Relaxed structures from a DFT study of these cases:
- an N dangling bond (backed by two Si) with added H near the interface of nitrided SiO2 on Si(110)
- an N dangling bond (backed by two Si) near the interface of nitrided SiO2 on Si(110)

They can include metastable forms and reference structures, such as a clean host or a free molecule. Learned potentials proposed many of the starting structures, and made any amorphous part.

A periodic cell (H5N8O68Si155, charge +1), relaxed in r2SCAN:
236
Lattice="10.8886 0 0 0 11.5491 0 -0.726 -0.4287 31.4864" pbc="T T T"
Si 1.321 7.792 0.521
Si 2.54 5.671 0.663
Si 7.823 1.784 0.856
Si 8 5.407 0.912
Si 6.71 7.422 0.857
Si 2.793 9.556 0.877
Si 6.584 11.338 0.904
Si 1.225 11.365 0.914
Si 7.96 9.41 1.003
Si 2.399 1.888 1.051
Si 1.129 3.836 1.063
Si 6.503 3.664 1.177
Si 10.787 7.618 2.582
Si 9.357 1.781 2.71
Si 3.827 5.694 2.72
Si 9.377 5.705 2.781
Si 5.323 7.504 2.791
Si 10.742 11.406 2.841
Si 3.809 1.73 2.935
Si 10.639 3.755 2.902
Si 3.993 9.465 2.86
Si 9.356 9.491 2.877
Si 5.269 11.416 2.86
Si 5.092 3.706 2.975
Si 1.151 7.585 4.631
Si 7.982 1.804 4.67
Si 2.499 5.665 4.678
Si 7.983 5.672 4.716
Si 2.541 9.479 4.727
Si 1.169 3.716 4.772
Si 6.612 3.737 4.766
Si 6.615 7.566 4.751
Si 7.984 9.484 4.788
Si 1.163 11.4 4.792
Si 6.642 11.426 4.76
Si 2.498 1.772 4.851
Si 9.329 1.803 6.628
Si 3.876 5.652 6.618
Si 10.69 7.579 6.606
Si 3.901 1.799 6.729
Si 5.256 3.734 6.69
Si 10.69 3.727 6.68
Si 9.332 5.651 6.655
Si 5.242 7.572 6.662
Si 3.886 9.497 6.666
Si 9.32 9.489 6.715
Si 5.258 11.419 6.684
Si 10.675 11.411 6.694
Si 2.525 1.799 8.642
Si 7.962 1.799 8.568
Si 1.164 3.725 8.596
Si 6.608 3.731 8.607
Si 2.519 5.653 8.555
Si 7.971 5.656 8.593
Si 1.156 7.576 8.554
Si 6.597 7.571 8.594
Si 2.516 9.502 8.586
Si 7.957 9.494 8.636
Si 1.157 11.427 8.611
Si 6.602 11.421 8.624
Si -0.206 -0.122 10.534
Si 9.324 1.801 10.501
Si -0.202 3.727 10.51
Si 5.234 3.732 10.518
Si 3.869 5.655 10.49
Si 9.327 5.657 10.528
Si -0.201 7.583 10.505
Si 5.228 7.581 10.509
Si 3.868 9.503 10.518
Si 5.235 -0.126 10.56
Si 3.88 1.802 10.57
Si 9.32 9.504 10.56
Si 7.947 1.797 12.421
Si 1.152 3.724 12.432
Si 6.598 3.727 12.428
Si 2.506 5.662 12.415
Si 1.146 7.589 12.448
Si 6.591 7.593 12.429
Si 2.515 9.513 12.449
Si 1.15 -0.117 12.462
Si 6.59 -0.119 12.501
Si 2.519 1.795 12.501
Si 7.947 5.666 12.454
Si 7.958 9.509 12.496
Si -0.281 3.72 14.296
Si 5.21 3.715 14.324
Si 3.901 5.665 14.31
Si -0.223 -0.116 14.377
Si 9.276 1.781 14.358
Si 9.298 5.667 14.393
Si -0.221 7.595 14.388
Si 5.243 7.61 14.351
Si 3.897 9.543 14.364
Si 9.315 9.521 14.437
Si 5.278 -0.116 14.484
Si 3.866 1.783 14.454
Si 1.092 3.743 16.161
Si 6.564 3.701 16.219
Si 2.475 5.633 16.16
Si 1.248 7.621 16.232
Si 6.667 7.641 16.23
Si 1.064 -0.126 16.346
Si 2.401 1.821 16.333
Si 7.93 1.8 16.303
Si 7.893 5.649 16.305
Si 2.532 9.575 16.267
Si 8.055 9.527 16.447
Si 6.593 -0.156 16.5
Si 3.906 5.651 17.973
Si 5.209 7.572 18.012
Si 5.205 3.725 18.111
Si -0.192 3.796 18.09
Si 9.391 5.722 18.099
Si 9.299 1.89 18.206
Si -0.039 7.522 18.159
Si -0.282 -0.049 18.329
Si 3.718 1.796 18.273
Si 3.781 9.392 18.256
Si 5.062 -0.085 18.388
Si 9.45 9.405 18.425
O 0.919 3.991 19.312
O 6.301 4.025 19.345
H 8.427 1.955 19.415
O 3.176 5.848 19.44
O 2.724 8.91 19.447
O 5.96 7.459 19.473
O 0.69 0.26 19.623
O 9.013 5.965 19.718
N 0.612 7.099 19.772
O 8.605 9.099 19.822
O 5.588 0.413 19.932
N 3.125 1.44 19.941
Si 1.813 8.083 20.526
Si 1.617 1.075 20.658
Si 10.238 6.366 20.748
Si 4.577 1.312 20.884
Si 1.014 3.938 20.935
Si 5.966 4.065 20.937
Si 3.411 5.704 21.038
Si 5.888 7.167 21.054
O 4.928 2.865 21.168
O 0.849 2.369 21.302
N 5.156 5.581 21.347
Si 8.511 8.502 21.335
O 1.06 9.262 21.359
O 2.477 4.445 21.461
N -0.263 4.905 21.606
O 7.383 7.367 21.569
N 2.776 7.183 21.696
O 9.802 7.594 21.73
O 7.299 3.598 21.754
O 5.087 8.35 21.84
O 1.933 0.141 21.931
O 8.261 9.782 22.282
O 4.613 0.69 22.377
O 8.185 0.928 22.407
Si 1.64 10.228 22.506
Si 7.763 2.461 22.841
Si 3.763 8.163 22.752
O 3.013 9.562 23.057
Si 9.994 4.519 23.171
Si 7.983 11.054 23.218
O 9.146 3.129 23.4
O 9.002 5.69 23.688
O 0.566 10.381 23.677
Si 5.454 0.813 23.753
O 6.43 2.154 23.791
O 6.47 11.089 23.831
O 0.486 4.458 24.052
O 4.224 7.599 24.206
O 6.77 6.913 24.548
O 8.983 10.907 24.484
Si -0.39 10.614 24.933
O 4.345 0.765 24.966
Si 8.157 6.178 24.981
Si 5.317 7.026 25.248
O 0.824 6.848 25.332
Si 0.952 5.215 25.387
O 4.822 5.558 25.66
O 0.051 0.387 25.778
H 1.004 0.527 25.841
H 7.826 5.04 25.85
O 9.063 7.267 25.762
O 2.397 4.64 25.87
O -0.235 9.298 25.869
Si -0.33 7.712 26.142
Si 4.03 0.08 26.396
O -0.251 4.854 26.437
O 4.59 10.133 26.389
Si 3.862 4.719 26.613
O 5.465 7.807 26.678
O 4.727 3.349 26.846
O 2.444 -0.04 26.889
Si 5.458 9.238 27.405
O -0.339 2.546 27.534
O 6.984 9.813 27.504
O 8.883 0.275 27.567
O 4.837 0.862 27.557
O -0.113 7.431 27.729
Si -0.165 4.132 27.843
Si 4.966 2.366 28.115
O 3.635 5.379 28.082
Si 10.045 1.198 28.186
Si 8.075 10.62 28.348
Si 1.751 10.99 28.306
O 1.34 9.432 28.419
O 1.234 4.461 28.53
O 0.453 0.374 28.684
O 9.532 4.523 28.872
O 4.763 9.258 28.892
O 6.382 2.337 28.959
Si 0.769 7.988 28.957
O 9.215 9.659 28.962
O 3.748 2.76 29.079
Si 2.406 5.405 29.14
O 1.975 6.955 29.252
O 2.932 -0.399 29.412
O 7.334 -0.115 29.542
O 8.934 2.037 29.514
Si 7.337 1.448 29.956
Si 3.961 10.054 30.071
Si 9.219 3.662 30.191
H 2.851 1.048 30.55
N -0.101 8.035 30.455
Si 9.638 9.314 30.499
Si 3.477 3.187 30.618
N 2.709 4.744 30.694
O 8.034 4.381 30.988
O 3.084 9.088 31.029
O 4.947 10.926 31
O -0.415 3.324 31.094
H 5.11 7.051 31.135
N 2.645 1.825 31.171
O 8.277 8.882 31.218
O -0.604 10.662 31.163
O 4.935 3.388 31.265

A periodic cell (H5N8O68Si155, charge +1), relaxed in r2SCAN:
236
Lattice="10.8886 0 0 0 11.5491 0 -0.726 -0.4287 31.4864" pbc="T T T"
Si 1.319 7.772 0.538
Si 2.539 5.648 0.683
Si 7.752 1.772 0.859
Si 7.962 5.508 0.931
Si 6.675 7.489 0.91
Si 2.8 9.533 0.881
Si 6.553 11.331 0.937
Si 7.967 9.444 1.027
Si 1.239 11.352 0.954
Si 2.352 1.887 1.067
Si 6.5 3.698 1.148
Si 1.084 3.86 1.073
Si 10.779 7.611 2.598
Si 9.325 1.779 2.69
Si 3.83 5.713 2.728
Si 9.348 5.712 2.808
Si 5.303 7.539 2.834
Si 3.788 1.77 2.94
Si 10.607 3.752 2.915
Si 3.961 9.475 2.887
Si 9.361 9.491 2.894
Si 5.218 11.428 2.869
Si 10.728 11.412 2.857
Si 5.1 3.735 2.965
Si 1.139 7.589 4.644
Si 7.974 1.808 4.664
Si 2.489 5.671 4.678
Si 7.974 5.682 4.741
Si 2.513 9.491 4.743
Si 1.148 3.728 4.779
Si 6.608 3.745 4.765
Si 6.611 7.579 4.777
Si 7.973 9.498 4.794
Si 1.151 11.419 4.804
Si 6.624 11.438 4.753
Si 2.487 1.793 4.862
Si 9.317 1.813 6.627
Si 3.869 5.659 6.617
Si 10.678 7.588 6.613
Si 3.895 1.81 6.733
Si 5.252 3.742 6.688
Si 10.679 3.737 6.689
Si 9.323 5.661 6.673
Si 5.23 7.583 6.676
Si 3.876 9.508 6.67
Si 9.314 9.504 6.718
Si 5.249 11.429 6.683
Si 10.666 11.427 6.703
Si 1.154 -0.111 8.614
Si 6.598 -0.118 8.62
Si 2.522 1.81 8.644
Si 7.957 1.81 8.568
Si 1.161 3.734 8.597
Si 6.604 3.741 8.605
Si 2.514 5.662 8.553
Si 7.964 5.666 8.604
Si 1.153 7.587 8.554
Si 6.592 7.582 8.601
Si 2.511 9.514 8.59
Si 7.953 9.505 8.637
Si -0.205 -0.113 10.535
Si 9.324 1.809 10.498
Si -0.202 3.735 10.509
Si 5.234 3.741 10.514
Si 3.869 5.664 10.486
Si 9.328 5.665 10.531
Si -0.2 7.592 10.505
Si 5.227 7.59 10.513
Si 3.868 9.513 10.518
Si 5.235 -0.117 10.555
Si 3.881 1.81 10.567
Si 9.322 9.512 10.557
Si 7.951 1.804 12.417
Si 1.157 3.73 12.427
Si 6.603 3.733 12.42
Si 2.512 5.668 12.411
Si 1.152 7.595 12.443
Si 6.595 7.599 12.429
Si 2.52 9.52 12.45
Si 1.155 -0.111 12.459
Si 6.597 -0.113 12.49
Si 2.524 1.802 12.496
Si 7.951 5.674 12.453
Si 7.963 9.515 12.491
Si -0.274 3.726 14.288
Si 5.221 3.719 14.315
Si 3.912 5.668 14.302
Si -0.216 -0.111 14.372
Si 3.878 1.786 14.442
Si 9.285 1.786 14.351
Si 9.306 5.673 14.387
Si -0.213 7.599 14.38
Si 5.253 7.614 14.352
Si 3.907 9.547 14.361
Si 9.325 9.524 14.427
Si 5.289 -0.113 14.471
Si 1.106 3.745 16.146
Si 6.58 3.703 16.205
Si 2.488 5.635 16.151
Si 1.264 7.622 16.218
Si 6.678 7.642 16.231
Si 1.075 -0.125 16.336
Si 2.411 1.822 16.314
Si 7.947 1.802 16.298
Si 7.908 5.651 16.302
Si 2.544 9.577 16.265
Si 8.07 9.525 16.437
Si 6.613 -0.156 16.477
Si 3.921 5.654 17.964
Si 5.221 7.575 18.013
Si 5.216 3.725 18.087
Si -0.167 3.79 18.077
Si 9.417 5.718 18.087
Si -0.012 7.52 18.147
Si 3.738 1.792 18.241
Si 9.319 1.889 18.201
Si -0.263 -0.052 18.32
Si 5.085 -0.087 18.349
Si 3.792 9.396 18.253
Si 9.474 9.401 18.405
O 0.956 3.978 19.294
O 6.315 4.019 19.323
H 8.454 1.959 19.414
O 3.196 5.851 19.436
O 5.965 7.469 19.48
O 2.747 8.933 19.469
O 0.713 0.239 19.62
O 9.043 5.96 19.71
N 0.644 7.103 19.766
O 8.638 9.086 19.811
O 5.628 0.417 19.886
N 3.155 1.428 19.916
Si 1.842 8.079 20.531
Si 1.651 1.064 20.634
Si 10.276 6.347 20.731
Si 4.614 1.3 20.841
Si 1.051 3.922 20.914
Si 5.985 4.058 20.913
Si 3.439 5.697 21.03
Si 5.921 7.153 21.056
O 4.961 2.848 21.159
O 0.885 2.354 21.286
N 5.184 5.568 21.337
Si 8.56 8.472 21.313
O 1.089 9.244 21.402
O 2.509 4.434 21.45
N -0.231 4.882 21.581
O 7.422 7.354 21.556
O 7.33 3.601 21.721
N 2.811 7.176 21.697
O 9.844 7.566 21.726
O 1.974 0.138 21.918
O 5.138 8.319 21.881
O 4.662 0.645 22.321
O 8.208 0.919 22.302
O 8.368 9.752 22.282
Si 1.724 10.227 22.499
Si 7.79 2.445 22.779
Si 3.801 8.134 22.768
Si 10.007 4.489 23.133
O 3.088 9.561 23.051
Si 8.039 11.063 23.132
O 9.179 3.082 23.355
O 8.989 5.642 23.635
Si 5.508 0.766 23.689
O 6.473 2.112 23.738
O 0.71 10.413 23.742
O 6.544 11.055 23.768
O 0.475 4.436 24.039
O 4.215 7.573 24.237
O 9.08 11.022 24.397
O 6.732 6.809 24.482
O 4.407 0.666 24.896
Si 8.126 6.102 24.926
Si -0.381 10.517 24.869
Si 5.318 6.961 25.254
Si 0.914 5.159 25.404
O 0.762 6.797 25.375
O 4.797 5.509 25.677
O 8.997 7.224 25.704
O 0.194 0.298 25.84
O 2.373 4.609 25.836
H 7.827 4.957 25.794
O -0.3 9.247 25.834
H 1.202 0.195 25.958
Si -0.413 7.644 26.152
Si 4.115 -0.046 26.312
O -0.262 4.739 26.447
O 4.767 10.054 26.362
Si 3.817 4.67 26.61
O 2.502 -0.323 26.701
O 5.562 7.723 26.678
O 4.629 3.274 26.817
O 8.986 0.114 27.333
Si -0.463 0.805 27.375
Si 5.574 9.146 27.425
O 4.738 0.806 27.513
O -0.432 2.38 27.46
O 7.083 9.73 27.559
O -0.272 7.422 27.743
Si -0.2 3.954 27.838
Si 4.849 2.304 28.1
O 3.572 5.31 28.082
Si 1.895 10.736 28.197
Si 8.163 10.64 28.327
O 0.61 0.157 28.382
O 1.458 9.2 28.352
O 1.251 4.182 28.474
O 9.57 4.524 28.842
O 4.832 9.143 28.888
O 6.214 2.302 28.962
Si 0.692 7.868 28.96
O 9.3 9.704 28.981
O 3.63 2.691 29.066
Si 2.323 5.221 29.122
O 1.789 6.732 29.225
O 3.025 11.016 29.303
O 7.432 0.004 29.425
O 8.624 2.357 29.762
Si 7.256 1.528 29.975
Si 4.026 9.951 30.062
Si 9.124 3.824 30.236
N -0.116 8.025 30.475
Si 9.656 9.338 30.526
H 2.794 0.955 30.561
Si 3.435 3.104 30.624
N 2.642 4.646 30.699
O 8.054 4.763 30.992
O 3.092 9.041 31.022
O 4.992 10.848 30.977
O -0.484 3.527 31.145
N 2.637 1.731 31.193
H 5.079 7.103 31.185
O 8.266 8.949 31.22
O -0.56 10.666 31.184
O 4.893 3.357 31.25

A periodic cell (H5N8O68Si155, charge -1), relaxed in r2SCAN:
236
Lattice="10.8886 0 0 0 11.5491 0 -0.726 -0.4287 31.4864" pbc="T T T"
Si 1.381 7.743 0.491
Si 2.61 5.628 0.628
Si 7.797 1.714 0.933
Si 7.979 5.455 0.923
Si 6.704 7.447 0.907
Si 2.839 9.514 0.867
Si 1.274 11.331 0.946
Si 6.576 11.286 0.923
Si 2.365 1.885 1.013
Si 8.002 9.399 1.002
Si 1.126 3.879 1.065
Si 6.526 3.646 1.171
Si 10.819 7.585 2.57
Si 9.357 1.752 2.734
Si 3.873 5.688 2.705
Si 9.38 5.689 2.794
Si 5.335 7.517 2.835
Si 3.8 1.748 2.91
Si 10.643 3.731 2.91
Si 3.982 9.448 2.888
Si 9.392 9.463 2.88
Si 5.237 11.399 2.857
Si 10.763 11.387 2.86
Si 5.126 3.703 2.984
Si 1.157 7.563 4.63
Si 8.001 1.787 4.69
Si 2.519 5.651 4.655
Si 8.001 5.661 4.729
Si 2.533 9.463 4.741
Si 6.643 11.418 4.744
Si 2.51 1.769 4.844
Si 1.174 3.709 4.775
Si 6.632 3.722 4.777
Si 6.64 7.56 4.775
Si 8 9.48 4.781
Si 1.174 11.394 4.808
Si 9.337 1.795 6.644
Si 3.885 5.643 6.606
Si 10.696 7.569 6.603
Si 3.911 1.792 6.722
Si 5.269 3.726 6.691
Si 10.701 3.72 6.686
Si 9.34 5.642 6.666
Si 5.251 7.564 6.671
Si 3.893 9.488 6.667
Si 9.331 9.486 6.711
Si 5.267 11.41 6.675
Si 10.686 11.408 6.705
Si 2.528 5.65 8.546
Si 1.162 7.572 8.549
Si 2.536 1.796 8.636
Si 7.969 1.796 8.576
Si 1.173 3.721 8.598
Si 6.613 3.728 8.61
Si 7.977 5.651 8.599
Si 6.603 7.567 8.601
Si 2.525 9.498 8.587
Si 7.965 9.491 8.628
Si 1.167 11.423 8.617
Si 6.607 11.417 8.617
Si -0.198 -0.123 10.534
Si 9.33 1.8 10.505
Si -0.194 3.725 10.51
Si 5.239 3.732 10.516
Si 3.872 5.655 10.484
Si 9.332 5.655 10.53
Si -0.194 7.582 10.5
Si 5.234 7.579 10.513
Si 3.873 9.502 10.518
Si 5.241 -0.127 10.553
Si 3.885 1.801 10.566
Si 9.326 9.502 10.551
Si 7.952 1.798 12.42
Si 1.155 3.725 12.434
Si 6.602 3.728 12.423
Si 2.512 5.663 12.409
Si 1.149 7.589 12.443
Si 6.593 7.593 12.433
Si 2.521 9.514 12.448
Si 1.154 -0.117 12.462
Si 6.595 -0.118 12.492
Si 2.524 1.796 12.496
Si 7.952 5.668 12.452
Si 7.962 9.509 12.483
Si -0.279 3.725 14.296
Si 5.216 3.717 14.315
Si 3.906 5.665 14.304
Si -0.223 -0.111 14.372
Si 3.869 1.785 14.447
Si 9.276 1.785 14.356
Si 9.298 5.671 14.39
Si -0.219 7.597 14.38
Si 5.247 7.612 14.358
Si 3.9 9.545 14.361
Si 9.316 9.523 14.419
Si 5.282 -0.114 14.474
Si 2.479 5.636 16.15
Si 1.093 3.747 16.161
Si 6.565 3.705 16.21
Si 1.255 7.622 16.218
Si 6.664 7.643 16.243
Si 1.06 -0.12 16.34
Si 2.4 1.825 16.32
Si 7.931 1.803 16.299
Si 7.895 5.653 16.302
Si 2.529 9.582 16.257
Si 8.057 9.53 16.422
Si 6.593 -0.153 16.487
Si 3.9 5.659 17.971
Si 5.195 7.586 18.024
Si 5.199 3.736 18.094
Si -0.189 3.798 18.093
Si 9.402 5.726 18.087
Si -0.018 7.522 18.149
Si 9.299 1.893 18.202
Si 3.765 9.404 18.249
Si -0.283 -0.047 18.326
Si 3.707 1.803 18.261
Si 5.053 -0.078 18.364
Si 9.46 9.398 18.381
O 0.907 3.999 19.32
O 6.306 4.061 19.305
H 8.425 1.958 19.407
O 3.163 5.838 19.43
O 2.713 8.928 19.439
O 5.903 7.505 19.5
O 0.686 0.259 19.617
O 9.024 5.97 19.698
O 8.585 9.049 19.738
N 0.621 7.115 19.761
O 5.588 0.424 19.894
N 3.115 1.436 19.921
Si 1.815 8.098 20.539
Si 1.612 1.071 20.663
Si 10.245 6.369 20.741
Si 4.577 1.325 20.852
Si 5.97 4.091 20.904
Si 0.998 3.946 20.951
Si 3.402 5.706 21.036
O 4.935 2.881 21.094
Si 5.872 7.178 21.084
O 0.842 2.368 21.289
N 5.148 5.585 21.325
Si 8.512 8.505 21.278
O 2.473 4.442 21.45
O 1.065 9.272 21.376
O 7.387 7.377 21.534
N -0.272 4.922 21.606
O 7.311 3.643 21.699
N 2.779 7.188 21.683
O 9.803 7.613 21.691
O 1.919 0.137 21.932
O 5.089 8.327 21.914
O 8.299 9.835 22.144
O 4.6 0.716 22.333
O 8.202 0.991 22.258
Si 1.651 10.227 22.541
Si 7.781 2.498 22.78
Si 3.748 8.133 22.81
O 3.032 9.561 23.051
Si 8.016 11.114 23.072
Si 9.979 4.578 23.204
O 9.145 3.165 23.366
Si 5.487 0.814 23.692
O 6.455 2.16 23.707
O 8.95 5.735 23.676
O 0.607 10.355 23.732
O 6.507 11.098 23.664
O 0.452 4.547 24.072
O 4.134 7.539 24.252
O 9.023 11.016 24.314
O 6.645 6.826 24.47
O 4.431 0.713 24.907
Si -0.418 10.662 24.918
Si 8.045 6.164 24.968
O 0.49 6.972 25.225
Si 5.227 6.873 25.274
Si 0.868 5.379 25.416
O 4.797 5.386 25.596
O 0.05 0.412 25.757
H 7.776 4.991 25.804
O 8.818 7.325 25.797
O 2.349 5.215 25.883
O -0.461 9.379 25.897
H 3.245 3.144 26.149
Si -0.568 7.78 26.15
O 4.985 10.157 26.321
Si 4.216 0.015 26.357
O -0.288 4.848 26.461
Si 3.844 4.446 26.556
O 5.465 7.708 26.675
O 2.677 11.176 26.768
O 5.282 3.563 27.147
Si -0.442 0.814 27.246
O 8.97 0.135 27.416
O -0.494 2.4 27.42
Si 5.606 9.141 27.4
O 4.902 0.916 27.487
O -0.277 7.47 27.716
O 7.138 9.631 27.661
Si -0.237 3.954 27.783
O 3.58 5.154 28.056
Si 5.105 2.378 28.172
Si 1.917 10.776 28.154
O 0.621 0.178 28.307
O 1.502 9.22 28.363
Si 8.231 10.592 28.357
O 1.187 4.144 28.498
O 9.508 4.475 28.815
O 4.803 9.194 28.847
Si 0.74 7.871 28.898
Si 2.324 5.177 29.03
O 9.383 9.645 28.981
O 3.77 2.635 29.066
O 6.335 2.173 29.215
O 1.809 6.704 29.16
O 2.973 11.044 29.374
O 7.56 -0.133 29.579
O 8.787 2.247 29.925
Si 4.019 9.982 30.037
Si 7.424 1.397 30.101
Si 9.15 3.796 30.228
H 2.771 0.96 30.497
N -0.047 7.992 30.46
Si 9.71 9.286 30.516
Si 3.474 3.092 30.574
N 2.66 4.627 30.648
O 8.028 4.691 30.982
O 3.152 9.032 31.043
O 5.013 10.843 30.979
N 2.65 1.727 31.154
O -0.446 3.695 31.172
H 5.09 7.063 31.197
O 8.331 8.863 31.23
O -0.55 10.616 31.222
O 4.872 3.362 31.331

A periodic cell (H5N8O68Si155, charge -1), relaxed in r2SCAN:
236
Lattice="10.8886 0 0 0 11.5491 0 -0.726 -0.4287 31.4864" pbc="T T T"
Si 1.349 7.804 0.542
Si 2.555 5.69 0.634
Si 7.721 1.778 0.867
Si 7.935 5.525 0.869
Si 6.641 7.507 0.905
Si 2.776 9.601 0.911
Si 6.52 11.348 0.892
Si 2.306 1.949 1.014
Si 7.942 9.454 1.01
Si 1.204 11.397 0.956
Si 6.471 3.717 1.118
Si 1.067 3.94 1.077
Si 10.767 7.637 2.58
Si 9.297 1.816 2.687
Si 3.826 5.733 2.705
Si 9.329 5.735 2.764
Si 5.285 7.564 2.837
Si 5.201 11.453 2.844
Si 3.76 1.8 2.897
Si 10.598 3.783 2.924
Si 3.949 9.505 2.903
Si 9.34 9.518 2.884
Si 10.698 11.452 2.859
Si 5.09 3.755 2.953
Si 1.118 7.604 4.629
Si 7.966 1.834 4.664
Si 2.479 5.691 4.655
Si 7.965 5.702 4.71
Si 2.492 9.508 4.742
Si 6.611 11.464 4.73
Si 2.478 1.812 4.836
Si 1.136 3.748 4.779
Si 6.595 3.765 4.752
Si 6.604 7.6 4.769
Si 7.961 9.522 4.785
Si 1.134 11.441 4.795
Si 9.308 1.828 6.623
Si 3.856 5.674 6.598
Si 9.312 5.673 6.65
Si 10.668 7.6 6.601
Si 3.884 1.825 6.711
Si 5.241 3.758 6.674
Si 10.673 3.752 6.688
Si 5.221 7.596 6.664
Si 3.864 9.522 6.661
Si 9.305 9.52 6.706
Si 5.24 11.444 6.663
Si 10.659 11.443 6.698
Si 2.51 5.671 8.54
Si 1.144 7.594 8.542
Si 1.149 -0.103 8.606
Si 6.59 -0.11 8.604
Si 2.519 1.818 8.629
Si 7.951 1.818 8.561
Si 1.155 3.742 8.592
Si 6.595 3.749 8.591
Si 7.958 5.673 8.586
Si 6.585 7.589 8.588
Si 2.506 9.52 8.582
Si 7.947 9.513 8.623
Si -0.207 -0.11 10.526
Si 5.233 -0.115 10.543
Si 9.32 1.811 10.489
Si -0.204 3.737 10.504
Si 5.232 3.743 10.504
Si 3.865 5.666 10.473
Si 9.323 5.666 10.516
Si -0.203 7.593 10.494
Si 5.226 7.591 10.502
Si 3.865 9.514 10.508
Si 9.318 9.514 10.541
Si 3.878 1.812 10.554
Si 1.156 -0.114 12.449
Si 7.953 1.799 12.409
Si 1.157 3.725 12.422
Si 6.603 3.728 12.41
Si 2.513 5.663 12.401
Si 7.954 5.669 12.443
Si 1.151 7.59 12.432
Si 6.595 7.594 12.415
Si 2.521 9.516 12.44
Si 6.596 -0.117 12.479
Si 2.527 1.798 12.487
Si 7.964 9.51 12.475
Si 9.288 1.775 14.343
Si -0.269 3.715 14.286
Si 5.226 3.708 14.307
Si 3.916 5.655 14.291
Si 5.256 7.603 14.339
Si 3.91 9.537 14.348
Si -0.21 -0.12 14.363
Si 3.879 1.776 14.437
Si 9.311 5.661 14.377
Si -0.206 7.588 14.373
Si 9.33 9.515 14.405
Si 5.293 -0.122 14.464
Si 1.11 3.725 16.146
Si 2.497 5.613 16.141
Si 6.586 3.69 16.197
Si 1.277 7.602 16.208
Si 6.69 7.626 16.209
Si 1.08 -0.141 16.33
Si 2.42 1.805 16.315
Si 7.951 1.787 16.29
Si 7.919 5.636 16.293
Si 2.552 9.561 16.252
Si 8.08 9.512 16.41
Si 6.616 -0.171 16.473
Si 3.931 5.626 17.953
Si 5.234 7.547 17.988
Si 5.233 3.703 18.089
Si -0.163 3.771 18.081
Si 9.43 5.7 18.08
Si 0.013 7.492 18.142
Si 9.323 1.867 18.193
Si 3.809 9.368 18.234
Si -0.261 -0.076 18.317
Si 3.742 1.774 18.25
Si 5.086 -0.108 18.352
Si 9.486 9.364 18.37
O 0.944 3.968 19.299
O 6.344 4.002 19.304
H 8.451 1.934 19.401
O 3.212 5.82 19.421
O 5.98 7.418 19.444
O 2.764 8.878 19.423
O 0.72 0.23 19.6
O 9.063 5.934 19.695
O 8.61 8.993 19.719
N 0.659 7.076 19.752
O 5.625 0.389 19.884
N 3.157 1.403 19.91
Si 1.865 8.051 20.52
Si 1.651 1.041 20.641
Si 10.284 6.336 20.737
Si 4.615 1.28 20.852
Si 1.042 3.913 20.93
Si 6.02 4.025 20.906
Si 3.453 5.664 21.023
Si 5.925 7.115 21.028
O 4.963 2.837 21.105
O 0.882 2.336 21.269
N 5.198 5.532 21.314
Si 8.527 8.451 21.259
O 1.122 9.232 21.348
O 2.521 4.401 21.427
O 7.43 7.29 21.515
N -0.221 4.888 21.594
O 7.357 3.543 21.695
N 2.835 7.148 21.676
O 9.836 7.587 21.682
O 5.144 8.303 21.812
O 1.982 0.104 21.9
O 8.223 9.778 22.096
O 4.666 0.663 22.333
O 8.284 0.896 22.374
Si 1.709 10.195 22.504
Si 3.831 8.122 22.749
Si 7.844 2.427 22.808
O 3.099 9.535 23.011
Si 8.038 10.995 23.13
Si 10.068 4.513 23.199
O 9.21 3.116 23.356
Si 5.524 0.779 23.71
O 6.499 2.119 23.726
O 9.05 5.673 23.693
O 0.659 10.329 23.677
O 6.532 11.053 23.739
O 0.578 4.46 24.011
O 4.296 7.564 24.19
O 9.041 10.677 24.337
O 6.82 6.867 24.595
O 4.439 0.724 24.915
Si -0.351 10.475 24.909
Si 8.191 6.08 25.021
Si 5.353 6.969 25.277
Si 0.971 4.995 25.505
O 0.832 6.641 25.508
O 4.839 5.503 25.637
O 0.003 0.269 25.719
O 2.482 4.482 25.844
H 7.83 4.886 25.789
O -0.181 9.135 25.801
O 9.088 7.113 25.871
Si -0.3 7.574 26.235
Si 4.144 -0.012 26.332
O 4.904 10.13 26.302
O -0.181 4.37 26.404
Si 3.895 4.674 26.632
O 2.598 -0.326 26.739
O 5.435 7.732 26.714
O 4.788 3.329 26.872
Si -0.611 0.771 27.146
O 8.877 -0.077 27.25
O 9.964 2.301 27.285
Si 5.502 9.166 27.445
O 4.808 0.833 27.531
O 7.027 9.585 27.745
O -0.124 7.432 27.83
Si -0.104 3.707 27.942
Si 4.914 2.321 28.128
O 3.669 5.385 28.078
Si 1.82 10.897 28.144
O 0.499 0.249 28.249
O 1.127 4.89 28.305
Si 8.149 10.568 28.348
O 1.44 9.353 28.408
H 0.643 2.774 28.841
O 9.549 4.458 28.79
O 4.646 9.254 28.846
O 3.647 2.729 29.034
Si 0.826 7.969 29.006
O 9.297 9.648 29.016
O 6.244 2.299 29.05
Si 2.365 5.468 29.071
O 2.893 -0.363 29.357
O 2.1 7.044 29.367
O 7.481 -0.025 29.473
O 8.664 2.337 29.944
Si 7.304 1.496 30.005
Si 3.911 10.098 30.033
Si 9.1 3.877 30.196
H 2.673 1.055 30.476
N -0.062 8.045 30.51
Si 9.666 9.312 30.54
Si 3.387 3.178 30.563
N 2.609 4.721 30.632
O 7.962 4.812 30.91
O 4.966 10.929 30.938
O 3.063 9.188 31.076
N 2.595 1.806 31.159
H 5.016 7.144 31.202
O -0.607 10.662 31.224
O 4.82 3.42 31.266
O -0.582 3.756 31.251
O 8.294 8.884 31.265
